Relaxed structures: BaTl2Se2O8

In BaTl2Se2O8, every Ba atom was replaced by Ca or Pb. Each began in the structure of BaTl2Se2O8, and the atoms and the lattice relaxed within its symmetry.

BaTl2Se2O8 (R-3m), relaxed in r2SCAN+rVV10 (our DFT code):
{"group": "R-3m", "cell": {"a": 5.783, "c": 22.26}, "sites": [["Ba", "3a", 0, 0, 0], ["O", "6c", 0, 0, 0.3283], ["O", "18h", 0.0226, 0.5113, 0.2395], ["Se", "6c", 0, 0, 0.4025], ["Tl", "6c", 0, 0, 0.2004]]}

BaTl2Se2O8 (R-3m), relaxed in MS0 (VASP):
{"group": "R-3m", "cell": {"a": 5.892, "c": 22.566}, "sites": [["Ba", "3a", 0, 0, 0], ["O", "6c", 0, 0, 0.3272], ["O", "18h", 0.024, 0.512, 0.2409], ["Se", "6c", 0, 0, 0.4013], ["Tl", "6c", 0, 0, 0.2021]]}

CaTl2Se2O8 (R-3m), unstable to distortion according to a learned potential, relaxed in r2SCAN+rVV10 (our DFT code):
{"group": "R-3m", "cell": {"a": 5.616, "c": 21.927}, "sites": [["Ca", "3a", 0, 0, 0], ["O", "6c", 0, 0, 0.3162], ["O", "18h", 0.0123, 0.5061, 0.2512], ["Se", "6c", 0, 0, 0.3908], ["Tl", "6c", 0, 0, 0.1996]]}

CaTl2Se2O8 (R-3m), unstable to distortion according to a learned potential, relaxed in MS0 (VASP):
{"group": "R-3m", "cell": {"a": 5.724, "c": 22.223}, "sites": [["Ca", "3a", 0, 0, 0], ["O", "6c", 0, 0, 0.3155], ["O", "18h", 0.0139, 0.5069, 0.2523], ["Se", "6c", 0, 0, 0.3899], ["Tl", "6c", 0, 0, 0.2011]]}

PbTl2Se2O8 (R-3m), relaxed in PBEsol (our DFT code):
{"group": "R-3m", "cell": {"a": 5.754, "c": 22.094}, "sites": [["O", "6c", 0, 0, 0.3211], ["O", "18h", 0.0186, 0.5093, 0.2453], ["Pb", "3a", 0, 0, 0], ["Se", "6c", 0, 0, 0.3958], ["Tl", "6c", 0, 0, 0.2018]]}

PbTl2Se2O8 (R-3m), relaxed in r2SCAN+rVV10 (our DFT code):
{"group": "R-3m", "cell": {"a": 5.725, "c": 21.974}, "sites": [["O", "6c", 0, 0, 0.3218], ["O", "18h", 0.0193, 0.5097, 0.2446], ["Pb", "3a", 0, 0, 0], ["Se", "6c", 0, 0, 0.3965], ["Tl", "6c", 0, 0, 0.2003]]}

PbTl2Se2O8 (R-3m), relaxed in MS0 (VASP):
{"group": "R-3m", "cell": {"a": 5.839, "c": 22.248}, "sites": [["O", "6c", 0, 0, 0.3203], ["O", "18h", 0.0209, 0.5105, 0.2464], ["Pb", "3a", 0, 0, 0], ["Se", "6c", 0, 0, 0.3949], ["Tl", "6c", 0, 0, 0.202]]}
